Relaxed point defects in ScGa7N8 (Cm)

Each is one defect in a periodic cell, named by the atoms that it adds and removes. Nearby atoms may have rearranged, and its site needn't be the most stable one. Unless it was free, the lattice is the bulk crystal's, which may come from another functional.

Mo in place of one Ga atom (Ga27MoN32Sc4, charge +3), loosely relaxed in HSE06:
64
Lattice="-5.2125 6.4452 5.5856 5.2125 6.4452 -5.5856 -5.2211 6.4452 -5.5887" pbc="T T T"
Ga 0 11.271 -8.379
Ga -2.593 9.669 -7.553
N -0.672 9.675 -7.511
Ga -2.564 12.885 -7.446
N -0.592 12.891 -7.441
N 1.991 6.454 -5.573
Sc 0.007 9.679 -5.598
N 2.066 9.663 -5.581
Sc -5.224 12.89 -5.576
N -3.153 12.888 -5.597
N -3.215 16.126 -5.582
N -3.096 6.524 -5.534
N -3.161 9.606 -5.538
Ga -5.205 16.112 -5.549
N -0.789 7.974 -4.581
N -5.841 8.094 -4.622
Mo -2.626 8.054 -4.618
Ga 2.623 8.064 -4.636
N -5.857 11.209 -4.603
N -0.624 11.335 -4.617
Ga -2.546 11.376 -4.592
Ga -2.584 14.49 -4.635
N -5.859 14.568 -4.602
N -5.864 17.665 -4.606
N -3.247 4.817 -2.777
N 1.974 4.844 -2.777
Ga 0.019 4.852 -2.784
Ga -5.31 8.065 -2.783
N -3.214 8.065 -2.847
N 1.972 8.05 -2.794
Ga -5.202 11.252 -2.797
N -3.241 11.274 -2.784
Ga 0.017 11.307 -2.795
Ga -5.191 14.531 -2.801
N -3.24 14.518 -2.789
Ga 0.036 8.047 -2.692
Ga -7.743 12.902 -1.964
Ga -2.564 3.205 -1.857
N -0.588 3.226 -1.858
N -0.676 6.451 -1.939
Ga -7.837 9.679 -1.876
N -5.888 9.668 -1.939
N -0.589 9.678 -1.856
N -5.81 12.897 -1.858
Ga -2.625 12.912 -1.88
N -0.682 12.888 -1.94
Ga -2.597 6.368 -1.826
Ga -2.529 9.755 -1.811
Ga -0.086 3.225 0.011
N -3.205 6.449 0.009
Ga -5.194 6.457 0.02
Sc -5.223 9.655 -0.001
N -3.152 9.669 -0.007
Ga -5.171 12.816 -0.027
Sc -0.033 12.862 -0.024
Ga -2.576 8.073 0.937
Ga -2.588 4.82 0.956
N -5.857 7.99 0.981
Ga -7.773 11.207 1.006
Ga -2.588 11.269 0.956
N -5.859 11.355 0.983
N -3.236 4.859 2.815
Ga -5.213 8.039 2.79
N -3.243 8.048 2.799

Mo in place of one Ga atom (Ga27MoN32Sc4, charge +2, atomic moments summing to 0.9 μB), relaxed in HSE06:
64
Lattice="-5.2125 6.4452 5.5856 5.2125 6.4452 -5.5856 -5.2211 6.4452 -5.5887" pbc="T T T"
Ga -0.001 11.269 -8.377
Ga -2.609 9.676 -7.522
N -0.68 9.672 -7.514
Ga -2.627 16.118 -7.463
Ga -2.567 12.89 -7.443
N -0.6 12.887 -7.438
N -3.078 6.476 -5.556
N 1.999 6.453 -5.57
Sc 0.01 9.672 -5.6
N 2.074 9.66 -5.58
N -3.156 12.897 -5.592
Ga -5.205 16.108 -5.556
N -3.214 16.118 -5.58
N -3.204 9.669 -5.543
N -0.723 7.968 -4.601
N -5.824 8.09 -4.623
Mo -2.632 8.061 -4.635
Ga 2.638 8.062 -4.635
N -5.859 11.213 -4.605
N -0.629 11.332 -4.612
Ga -2.56 11.357 -4.604
Ga -2.587 14.491 -4.631
N -5.861 14.567 -4.601
N -5.861 17.663 -4.607
N -3.248 4.823 -2.775
N 1.971 4.848 -2.775
Ga 0.012 4.852 -2.786
N 1.975 8.047 -2.795
Ga -5.272 8.064 -2.777
N -3.249 8.092 -2.803
Ga -5.201 11.252 -2.796
N -3.239 11.275 -2.778
Ga 0.012 11.299 -2.794
Ga -5.198 14.526 -2.797
N -3.243 14.519 -2.784
Ga 0.023 8.036 -2.742
Ga -2.564 3.213 -1.857
N -0.595 3.225 -1.862
N -0.683 6.448 -1.938
N -5.895 9.667 -1.94
N -0.586 9.67 -1.858
Ga -7.751 12.894 -1.938
N -5.808 12.891 -1.862
Ga -2.624 12.906 -1.875
N -0.679 12.887 -1.936
Ga -2.611 6.402 -1.839
Ga -2.536 9.725 -1.821
Ga -0.053 3.23 0.007
N -3.209 6.45 0.012
Sc -0.005 6.448 0.006
Ga -5.199 6.45 0.023
Sc -5.221 9.657 -0.005
N -3.151 9.671 0.001
Ga -5.175 12.841 -0.014
Sc -0.008 12.859 -0.023
Ga -2.581 8.075 0.948
Ga -2.585 4.82 0.955
N -5.856 7.99 0.982
Ga -7.776 11.224 0.993
N -5.851 11.346 0.981
Ga -2.587 11.27 0.957
N -3.238 4.855 2.81
Ga -5.212 8.039 2.793
N -3.243 8.049 2.808

Mo in place of one Ga atom (Ga27MoN32Sc4, charge +1, atomic moments summing to 1.8 μB), relaxed in HSE06:
64
Lattice="-5.2125 6.4452 5.5856 5.2125 6.4452 -5.5856 -5.2211 6.4452 -5.5887" pbc="T T T"
Ga 0.007 11.265 -8.375
Ga -2.612 9.683 -7.51
N -0.674 9.669 -7.516
Ga -2.63 16.115 -7.463
Ga -2.568 12.892 -7.446
N -0.602 12.883 -7.435
N 2.012 6.454 -5.574
N -3.229 9.72 -5.603
Sc 0.008 9.66 -5.59
N 2.081 9.657 -5.584
N -3.153 12.904 -5.592
Ga -5.202 16.108 -5.556
N -3.212 16.11 -5.578
N -0.692 7.975 -4.602
N -5.801 8.11 -4.61
Mo -2.684 8.082 -4.627
Ga 2.654 8.064 -4.635
N -5.864 11.221 -4.603
Ga -2.571 11.342 -4.623
N -0.635 11.331 -4.612
Ga -2.583 14.493 -4.632
N -5.861 14.566 -4.602
N -5.859 17.657 -4.602
N -3.241 4.823 -2.781
Ga 0.012 4.852 -2.792
N 1.973 4.855 -2.786
Ga 0.015 8.039 -2.772
N 1.98 8.046 -2.797
Ga -5.245 8.067 -2.76
Ga -5.203 11.256 -2.794
N -3.237 11.266 -2.783
Ga 0.01 11.296 -2.793
Ga -5.202 14.52 -2.794
N -3.242 14.516 -2.786
N -3.25 8.071 -2.727
Ga -2.564 3.216 -1.863
N -0.598 3.224 -1.867
N -0.673 6.445 -1.936
N -5.899 9.672 -1.935
N -0.586 9.669 -1.852
Ga -7.758 12.881 -1.905
N -5.802 12.888 -1.862
Ga -2.625 12.899 -1.879
N -0.681 12.888 -1.946
Ga -2.61 6.413 -1.838
Ga -2.543 9.703 -1.82
Ga -0.028 3.247 0.002
Ga -5.197 6.444 0.025
N -3.208 6.442 0.023
Sc -0.003 6.45 0.003
Sc -5.217 9.662 -0.003
N -3.147 9.673 0.011
N -8.346 12.868 -0.016
Ga -5.19 12.87 0.008
Sc -0.014 12.863 -0.021
Ga -2.586 4.817 0.958
N -5.851 7.99 0.98
Ga -2.582 8.07 0.956
Ga -7.784 11.252 0.965
N -5.849 11.341 0.979
Ga -2.583 11.273 0.956
N -3.241 4.844 2.804
Ga -5.204 8.038 2.794
N -3.237 8.045 2.81

Mo in place of one Ga atom (Ga27MoN32Sc4, atomic moments summing to 0.9 μB), relaxed in HSE06:
64
Lattice="-5.2125 6.4452 5.5856 5.2125 6.4452 -5.5856 -5.2211 6.4452 -5.5887" pbc="T T T"
Ga 0.014 11.267 -8.377
Ga -2.605 9.684 -7.514
N -0.665 9.668 -7.52
Ga -2.641 16.109 -7.465
Ga -2.578 12.892 -7.447
N -0.613 12.877 -7.428
Ga -0.017 6.439 -5.568
Sc -5.123 6.464 -5.583
N 2.001 6.46 -5.574
Sc -0.033 9.621 -5.567
N 2.058 9.655 -5.591
N -3.259 9.771 -5.643
Sc -5.219 12.903 -5.588
N -3.15 12.905 -5.587
Ga -5.193 16.125 -5.558
N -3.207 16.092 -5.577
N -0.758 7.954 -4.617
N -5.81 8.149 -4.587
Mo -2.871 8.125 -4.608
Ga 2.654 8.066 -4.637
N -5.874 11.234 -4.607
Ga -2.566 11.334 -4.627
N -0.631 11.331 -4.604
Ga -2.573 14.49 -4.632
N -5.854 14.575 -4.605
N -5.838 17.683 -4.609
N -3.232 4.823 -2.79
Ga 0.021 4.846 -2.794
N 1.983 4.857 -2.796
Ga -0.024 8.036 -2.818
N 1.964 8.042 -2.802
Ga -5.197 11.253 -2.799
N -3.23 11.261 -2.782
Ga 0.012 11.301 -2.78
Ga -5.191 14.517 -2.795
N -3.231 14.51 -2.788
Ga -5.25 8.071 -2.741
N -3.279 8.062 -2.66
Ga -2.573 3.217 -1.865
N -0.608 3.223 -1.872
N -0.666 6.439 -1.934
N -5.91 9.682 -1.926
N -0.581 9.666 -1.851
Ga -7.737 12.862 -1.9
N -5.78 12.884 -1.883
Ga -2.61 12.896 -1.862
N -0.665 12.891 -1.919
Ga -2.605 6.413 -1.839
Ga -2.534 9.691 -1.822
N -8.285 12.789 -0.064
Ga -0.033 3.264 -0.005
Ga -5.193 6.434 0.027
N -3.205 6.438 0.028
Sc -5.194 9.654 -0.006
N -3.126 9.683 0.019
Ga -7.759 11.251 0.946
Ga -2.562 11.295 0.947
Ga -2.597 4.808 0.953
N -5.84 7.985 0.984
Ga -2.575 8.071 0.958
N -5.821 11.313 0.983
N -3.242 4.833 2.791
Ga -5.198 8.033 2.803
N -3.228 8.039 2.81

Mo in place of one Ga atom (Ga27MoN32Sc4, charge -1), relaxed in HSE06:
64
Lattice="-5.2125 6.4452 5.5856 5.2125 6.4452 -5.5856 -5.2211 6.4452 -5.5887" pbc="T T T"
Ga 0.015 11.274 -8.369
Ga -2.615 9.692 -7.477
N -0.671 9.668 -7.516
Ga -2.643 16.109 -7.456
Ga -2.58 12.896 -7.435
N -0.618 12.876 -7.414
Sc -5.099 6.486 -5.559
N 2.003 6.464 -5.561
Sc -0.075 9.602 -5.551
N 2.032 9.655 -5.584
N -3.284 9.822 -5.639
Sc -5.218 12.898 -5.578
N -3.148 12.914 -5.572
N -3.206 16.079 -5.564
Ga -0.024 6.446 -5.549
Ga -5.192 16.131 -5.548
Mo -2.991 8.044 -4.65
N -0.761 7.941 -4.604
Ga 2.653 8.075 -4.624
N -5.825 8.178 -4.565
N -5.889 11.244 -4.594
Ga -2.572 11.325 -4.621
N -0.634 11.332 -4.586
Ga -2.569 14.489 -4.618
N -5.853 14.575 -4.599
N -5.838 17.682 -4.594
N -3.23 4.828 -2.779
Ga 0.018 4.845 -2.781
N 1.98 4.863 -2.786
Ga -0.039 8.027 -2.821
N 1.959 8.042 -2.789
Ga -5.199 11.253 -2.791
N -3.229 11.268 -2.767
Ga 0.012 11.306 -2.765
Ga -5.195 14.52 -2.785
N -3.234 14.513 -2.776
Ga -5.225 8.072 -2.736
N -3.289 8.087 -2.612
N -0.618 3.223 -1.865
N -0.672 6.434 -1.918
N -5.917 9.692 -1.91
Ga -7.732 12.854 -1.901
N -5.773 12.886 -1.875
N -0.668 12.895 -1.91
Ga -2.581 3.222 -1.848
Ga -2.616 6.44 -1.839
Ga -2.532 9.684 -1.816
N -0.575 9.668 -1.839
Ga -2.608 12.897 -1.848
N -8.281 12.717 -0.096
Ga -0.011 3.268 0.004
Ga -5.197 6.429 0.039
N -3.21 6.44 0.04
Sc -5.183 9.648 -0.003
N -3.118 9.692 0.036
Ga -2.607 4.804 0.954
N -5.836 7.986 0.997
Ga -2.574 8.075 0.969
Ga -7.753 11.236 0.955
N -5.812 11.3 0.993
Ga -2.557 11.302 0.961
N -3.244 4.827 2.788
Ga -5.194 8.034 2.824
N -3.224 8.043 2.821

Mn in place of one Sc atom (Ga28MnN32Sc3, charge +4), loosely relaxed in r2SCAN:
64
Lattice="-5.2125 6.4452 5.5856 5.2125 6.4452 -5.5856 -5.2211 6.4452 -5.5887" pbc="T T T"
Ga 0.039 11.316 -8.336
N -0.665 9.717 -7.576
Ga -2.606 9.689 -7.484
Ga -2.605 16.091 -7.485
Ga -2.576 12.89 -7.436
N -0.604 12.89 -7.421
Mn -5.191 6.444 -5.583
Ga -0.033 6.445 -5.587
N 1.943 6.446 -5.577
N 2.079 9.642 -5.578
Ga -5.153 9.689 -5.627
N -3.195 9.676 -5.59
Sc -0.02 9.69 -5.6
N -3.171 12.89 -5.588
Ga -5.152 16.091 -5.627
N -3.194 16.104 -5.59
N -5.758 7.867 -4.757
N -5.76 17.913 -4.757
Ga 2.56 8.03 -4.655
N -0.689 7.991 -4.637
Ga -2.603 8.121 -4.596
N -5.845 11.145 -4.605
Ga -2.585 11.318 -4.618
Ga -2.584 14.462 -4.618
N -5.845 14.635 -4.606
N -0.632 11.369 -4.54
N -3.241 4.827 -2.782
Ga 0.015 4.865 -2.816
N 1.992 4.854 -2.805
Ga -5.173 8.018 -2.751
Ga 0.015 8.024 -2.816
N 1.993 8.035 -2.805
N -3.24 8.064 -2.782
Ga -5.194 11.248 -2.79
Ga 0.055 11.236 -2.77
N -3.217 11.28 -2.766
Ga -5.195 14.533 -2.79
N -3.217 14.5 -2.766
N -5.877 9.618 -1.99
Ga -7.786 12.89 -1.958
Ga -2.559 3.213 -1.853
N -0.596 3.228 -1.858
Ga -2.592 6.445 -1.87
N -0.655 6.445 -1.944
Ga -2.558 9.677 -1.853
N -0.596 9.662 -1.858
N -5.85 12.89 -1.87
Ga -2.687 12.89 -1.83
N -0.557 12.89 -1.63
N -3.173 6.445 0.015
Sc -0.024 6.444 0.011
Sc -5.232 9.646 -0.014
N -3.134 9.693 0.007
N -8.672 12.89 -0.004
Ga -5.164 6.445 0.054
Ga -2.568 4.806 0.942
Ga -2.569 8.083 0.941
N -5.903 11.344 0.948
Ga -2.654 11.306 0.93
N -5.845 7.966 1.045
Ga -7.817 11.215 0.989
N -3.227 4.837 2.809
Ga -5.158 8.1 2.815
N -3.227 8.053 2.809

Mn in place of one Sc atom (Ga28MnN32Sc3, charge +2, atomic moments summing to 1.9 μB), relaxed in r2SCAN:
64
Lattice="-5.2125 6.4452 5.5856 5.2125 6.4452 -5.5856 -5.2211 6.4452 -5.5887" pbc="T T T"
Ga 0.034 11.313 -8.367
N -0.665 9.713 -7.566
Ga -2.61 9.686 -7.48
Ga -2.61 16.094 -7.48
Ga -2.574 12.89 -7.439
N -0.6 12.89 -7.422
Mn -5.204 6.445 -5.589
Ga -0.012 6.445 -5.584
N 1.959 6.445 -5.579
N 2.073 9.645 -5.58
Ga -5.164 9.663 -5.611
N -3.194 9.676 -5.588
Sc -0.02 9.686 -5.594
N -3.168 12.89 -5.589
Ga -5.164 16.117 -5.611
N -3.194 16.105 -5.588
N -5.779 7.927 -4.722
Ga 2.605 8.032 -4.657
N -5.779 17.853 -4.722
N -0.685 7.988 -4.636
Ga -2.617 8.076 -4.621
N -5.845 11.156 -4.607
Ga -2.587 11.307 -4.623
Ga -2.586 14.473 -4.623
N -5.845 14.624 -4.608
N -0.634 11.365 -4.547
N -3.237 4.825 -2.782
Ga 0.012 4.858 -2.814
N 1.99 4.853 -2.808
Ga -5.178 8.023 -2.781
Ga 0.012 8.032 -2.814
N 1.99 8.037 -2.808
N -3.237 8.065 -2.782
Ga -5.198 11.251 -2.788
N -3.223 11.28 -2.767
Ga 0.041 11.263 -2.753
Ga -5.199 14.529 -2.788
N -3.223 14.501 -2.767
N -5.877 9.622 -1.981
Ga -2.56 3.221 -1.856
N -0.593 3.232 -1.859
Ga -2.598 6.445 -1.872
N -0.656 6.445 -1.945
Ga -2.559 9.669 -1.856
N -0.593 9.658 -1.86
Ga -7.808 12.89 -1.904
N -5.849 12.89 -1.864
Ga -2.644 12.89 -1.836
N -0.591 12.89 -1.708
Ga -5.173 6.445 0.048
N -3.179 6.445 0.016
Sc -0.022 6.445 0.006
Sc -5.232 9.649 -0.008
N -3.139 9.69 0.005
N -8.589 12.89 -0.005
N -5.898 11.347 0.95
Ga -2.608 11.303 0.928
Ga -2.573 4.806 0.952
N -5.846 7.97 1.039
Ga -2.573 8.083 0.952
Ga -7.83 11.259 0.964
N -3.229 4.836 2.809
Ga -5.171 8.072 2.833
N -3.229 8.053 2.808

Mn in place of one Sc atom (Ga28MnN32Sc3, charge -2, atomic moments summing to 3.9 μB), relaxed in r2SCAN:
64
Lattice="-5.2125 6.4452 5.5856 5.2125 6.4452 -5.5856 -5.2211 6.4452 -5.5887" pbc="T T T"
Ga 0.002 11.276 -8.404
Ga -2.626 9.668 -7.466
N -0.68 9.67 -7.527
Ga -2.626 16.112 -7.466
Ga -2.564 12.89 -7.448
N -0.599 12.89 -7.436
Ga 0.005 6.445 -5.57
N 1.977 6.445 -5.573
Ga -5.199 9.635 -5.567
N -3.206 9.669 -5.576
Sc 0.002 9.671 -5.594
N 2.066 9.665 -5.588
N -3.154 12.89 -5.587
Ga -5.198 16.146 -5.567
N -3.205 16.111 -5.576
Ga -2.595 8.033 -4.642
N -0.641 8 -4.607
Ga 2.656 8.05 -4.645
N -5.856 8.107 -4.616
N -5.853 11.211 -4.615
Ga -2.585 11.29 -4.63
N -0.638 11.343 -4.604
Ga -2.585 14.49 -4.63
N -5.853 14.569 -4.615
N -5.856 17.673 -4.616
N -3.245 4.82 -2.786
Ga 0.015 4.844 -2.793
N 1.975 4.848 -2.786
Ga 0.015 8.046 -2.793
N 1.975 8.042 -2.786
Ga -5.211 8.058 -2.818
N -3.245 8.07 -2.786
Ga -5.203 11.264 -2.793
N -3.241 11.268 -2.78
Ga 0.007 11.312 -2.762
Ga -5.203 14.517 -2.794
N -3.242 14.512 -2.781
Ga -2.561 3.224 -1.861
N -0.596 3.225 -1.856
Ga -2.626 6.445 -1.885
N -0.677 6.445 -1.943
N -5.892 9.666 -1.942
Ga -2.56 9.666 -1.861
N -0.595 9.665 -1.855
Ga -7.788 12.89 -1.851
N -5.814 12.89 -1.866
Ga -2.6 12.89 -1.853
N -0.677 12.89 -1.922
Ga -5.19 6.445 0.021
N -3.198 6.445 0.01
Sc 0.001 6.445 -0.007
Sc -5.21 9.664 -0.008
N -3.146 9.671 -0.003
Mn -10.368 12.89 -0.012
N -8.324 12.89 -0.005
Ga -7.808 11.302 0.944
Ga -2.556 11.286 0.941
Ga -2.579 4.815 0.955
N -5.85 7.992 0.982
Ga -2.579 8.074 0.955
N -5.853 11.334 0.978
N -3.239 4.846 2.801
Ga -5.206 8.023 2.823
N -3.239 8.044 2.801

Mn in place of one Sc atom (Ga28MnN32Sc3, charge -1, atomic moments summing to 4.6 μB), relaxed in r2SCAN:
64
Lattice="-5.2125 6.4452 5.5856 5.2125 6.4452 -5.5856 -5.2211 6.4452 -5.5887" pbc="T T T"
Ga 0.001 11.274 -8.405
Ga -2.623 9.668 -7.466
N -0.678 9.669 -7.527
Ga -2.623 16.112 -7.466
Ga -2.562 12.89 -7.447
N -0.596 12.89 -7.437
Ga 0.002 6.445 -5.568
N 1.975 6.445 -5.575
Ga -5.203 9.635 -5.565
N -3.208 9.67 -5.578
Sc -0.004 9.671 -5.592
N 2.066 9.665 -5.59
N -3.153 12.89 -5.588
Ga -5.203 16.145 -5.565
N -3.208 16.111 -5.578
Ga -2.595 8.032 -4.643
N -0.641 8 -4.606
N -5.857 8.108 -4.614
Ga 2.656 8.05 -4.645
N -5.853 11.212 -4.613
Ga -2.584 11.291 -4.631
N -0.638 11.343 -4.602
Ga -2.584 14.49 -4.631
N -5.853 14.568 -4.614
N -5.857 17.672 -4.614
N -3.243 4.82 -2.785
Ga 0.014 4.846 -2.794
N 1.977 4.848 -2.785
Ga 0.014 8.044 -2.795
N 1.977 8.042 -2.785
Ga -5.211 8.061 -2.819
N -3.242 8.07 -2.785
Ga -5.203 11.262 -2.794
N -3.239 11.268 -2.781
Ga 0.006 11.314 -2.763
Ga -5.204 14.519 -2.795
N -3.24 14.513 -2.781
Ga -2.559 3.224 -1.861
N -0.593 3.225 -1.858
Ga -2.623 6.445 -1.885
N -0.676 6.445 -1.944
N -5.891 9.666 -1.942
Ga -2.56 9.666 -1.861
N -0.593 9.664 -1.858
Ga -7.786 12.89 -1.85
N -5.81 12.89 -1.868
Ga -2.596 12.89 -1.853
N -0.675 12.89 -1.923
Ga -5.195 6.445 0.024
N -3.201 6.445 0.008
Sc -0.005 6.445 -0.007
Sc -5.217 9.664 -0.006
N -3.147 9.67 -0.004
Mn -10.375 12.889 -0.008
N -8.322 12.89 -0.007
Ga -7.807 11.303 0.943
Ga -2.557 11.285 0.941
Ga -2.578 4.815 0.954
N -5.85 7.991 0.984
Ga -2.579 8.075 0.954
N -5.853 11.335 0.98
N -3.236 4.845 2.801
Ga -5.206 8.021 2.823
N -3.237 8.044 2.801

Mn in place of one Sc atom (Ga28MnN32Sc3, charge +3, atomic moments summing to 1.1 μB), relaxed in r2SCAN:
64
Lattice="-5.2125 6.4452 5.5856 5.2125 6.4452 -5.5856 -5.2211 6.4452 -5.5887" pbc="T T T"
Ga 0.033 11.316 -8.36
N -0.662 9.716 -7.57
Ga -2.605 9.685 -7.484
Ga -2.606 16.095 -7.484
Ga -2.57 12.89 -7.443
N -0.598 12.89 -7.42
N 1.944 6.445 -5.576
N 2.075 9.641 -5.577
Ga -5.164 9.664 -5.614
N -3.194 9.678 -5.59
Sc -0.02 9.691 -5.596
N -3.165 12.89 -5.592
Ga -5.164 16.116 -5.614
N -3.194 16.102 -5.59
N -5.767 7.908 -4.741
Ga 2.588 8.026 -4.655
N -5.767 17.872 -4.741
N -0.689 7.991 -4.638
Ga -2.613 8.093 -4.607
N -5.842 11.152 -4.611
Ga -2.587 11.313 -4.615
Ga -2.587 14.468 -4.615
N -5.842 14.628 -4.611
N -0.635 11.376 -4.539
N -3.239 4.824 -2.78
Ga 0.015 4.862 -2.817
N 1.992 4.853 -2.807
Ga -5.179 8.02 -2.774
Ga 0.015 8.028 -2.817
N 1.992 8.037 -2.807
N -3.239 8.066 -2.78
Ga -5.201 11.251 -2.791
N -3.225 11.282 -2.766
Ga 0.049 11.253 -2.758
Ga -5.202 14.53 -2.791
N -3.225 14.498 -2.766
N -5.874 9.62 -1.984
N -0.594 3.232 -1.859
Ga -2.593 6.445 -1.868
N -0.656 6.445 -1.946
N -0.594 9.658 -1.859
Ga -7.805 12.89 -1.922
N -5.852 12.89 -1.869
Ga -2.558 3.213 -1.849
Ga -2.557 9.677 -1.849
Ga -2.654 12.89 -1.825
N -0.592 12.89 -1.68
Ga -5.163 6.445 0.044
N -3.175 6.445 0.018
Sc -0.025 6.445 0.01
Sc -5.233 9.644 -0.011
N -3.138 9.694 0.008
Mn -10.41 12.89 -0.007
N -8.618 12.89 -0.012
Ga -5.238 12.89 -0.003
N -5.902 11.344 0.948
Ga -2.625 11.309 0.931
Ga -2.567 4.804 0.951
N -5.848 7.959 1.046
Ga -2.567 8.086 0.951
Ga -7.825 11.243 0.979
N -3.227 4.834 2.806
Ga -5.163 8.082 2.828
N -3.227 8.055 2.805

Mn in place of one Sc atom (Ga56MnN64Sc7, atomic moments summing to 3.7 μB), relaxed in r2SCAN:
128
Lattice="-10.4336 -6.4452 -0.0031 10.4336 -6.4452 0.0031 0.0086 -6.4452 11.1743" pbc="T T T"
Sc -5.214 -9.668 0.003
N -3.134 -9.688 0.004
Ga 0.024 -9.725 0.014
N 2.005 -9.677 0.012
Sc 5.213 -9.664 0.004
Mn -10.416 -6.449 0.017
Ga -5.194 -6.444 0.02
N -3.196 -6.446 0.018
Sc -0.024 -6.444 0.021
Ga 5.206 -6.443 0.021
N 7.18 -6.444 0.007
N -3.142 -3.207 -0.001
Ga 0.018 -3.166 0.007
N 2 -3.205 0.011
Ga -2.582 -11.305 0.944
Ga 2.628 -11.304 0.948
Ga -7.813 -8.019 0.94
Ga 7.835 -8.035 0.944
N -0.622 -11.339 0.973
N -0.632 -8.17 0.977
Ga -2.578 -8.084 0.953
N -5.863 -7.986 0.979
Ga 2.618 -8.046 0.952
N 4.56 -7.992 0.987
N -5.856 -4.9 0.981
N 4.559 -4.892 0.986
Ga -2.583 -4.806 0.952
Ga 2.617 -4.835 0.951
N -0.636 -4.719 0.976
N -0.644 -1.551 0.955
Ga 0.015 -14.483 2.79
N -3.241 -11.296 2.798
Ga 0.023 -11.29 2.8
N 1.982 -11.27 2.803
N -8.458 -8.06 2.794
Ga 0.015 -8.085 2.797
N 1.975 -8.069 2.806
Ga -5.206 -8.039 2.794
N -3.239 -8.048 2.801
Ga 5.223 -8.038 2.799
N 7.19 -8.041 2.801
Ga -5.203 -4.85 2.797
N -3.238 -4.843 2.802
Ga 0.012 -4.803 2.795
N 1.973 -4.819 2.804
Ga 5.225 -4.85 2.798
N -0.673 -9.686 3.637
N -0.674 -3.197 3.632
Ga -2.562 -12.891 3.73
Ga 2.601 -12.89 3.714
Ga -7.778 -9.662 3.719
N -5.811 -9.665 3.728
Ga -2.619 -9.674 3.705
Ga 2.659 -9.67 3.725
N 4.626 -9.668 3.734
Ga 7.814 -9.662 3.708
N -5.888 -6.445 3.652
Ga -2.559 -6.446 3.721
N -0.592 -6.443 3.719
Ga 2.595 -6.443 3.708
N 4.54 -6.443 3.653
N -0.597 -12.889 3.751
N -3.144 -12.892 5.589
Ga 0.024 -12.893 5.625
N 2.014 -12.891 5.602
Sc 5.221 -12.89 5.591
N -8.366 -9.666 5.577
Ga -5.192 -9.668 5.608
N -3.199 -9.668 5.595
Sc -0.003 -9.669 5.585
N 2.07 -9.668 5.583
Ga 5.243 -9.669 5.613
N 7.236 -9.671 5.6
Sc 10.427 -9.671 5.587
N -3.14 -6.446 5.58
Ga 0.023 -6.447 5.608
N 2.013 -6.445 5.594
Sc 5.216 -6.445 5.589
Ga -2.579 -14.492 6.545
Ga 2.639 -14.516 6.543
Ga -7.797 -11.265 6.535
Ga -2.578 -11.292 6.543
Ga 2.638 -11.264 6.544
Ga 7.861 -11.297 6.548
Ga 2.641 -8.069 6.538
Ga -2.576 -8.042 6.542
N -0.635 -14.443 6.582
N -0.634 -11.343 6.581
N -5.853 -11.213 6.571
N 4.583 -11.213 6.576
N -5.851 -8.123 6.571
N 4.585 -8.123 6.575
N -0.632 -7.99 6.578
N -0.629 -4.906 6.586
N -3.231 -14.518 8.397
Ga 0.018 -14.495 8.398
N 1.98 -14.494 8.393
N -8.446 -11.291 8.383
Ga -5.2 -11.264 8.386
N -3.233 -11.268 8.394
Ga 0.018 -11.293 8.397
N 1.98 -11.288 8.394
Ga 5.238 -11.267 8.391
N 7.205 -11.278 8.397
Ga -5.197 -8.07 8.387
N -3.232 -8.063 8.391
Ga 5.235 -8.073 8.392
Ga 0.027 -8.03 8.401
N 1.989 -8.047 8.386
Ga 0.027 -4.875 8.412
N -5.884 -9.667 9.24
N 4.551 -9.67 9.246
Ga -2.551 -16.123 9.315
N -0.587 -16.129 9.322
Ga 2.604 -16.117 9.299
Ga -7.779 -12.891 9.312
N -5.803 -12.891 9.318
Ga -2.612 -12.892 9.302
N -0.665 -12.893 9.252
Ga 2.653 -12.891 9.314
N 4.615 -12.891 9.316
Ga 7.843 -12.895 9.321
Ga -2.554 -9.663 9.311
N -0.59 -9.661 9.317
Ga 2.605 -9.665 9.3
N -0.643 -6.462 9.308
N -8.391 -12.876 11.151
N 2.057 -12.887 11.173
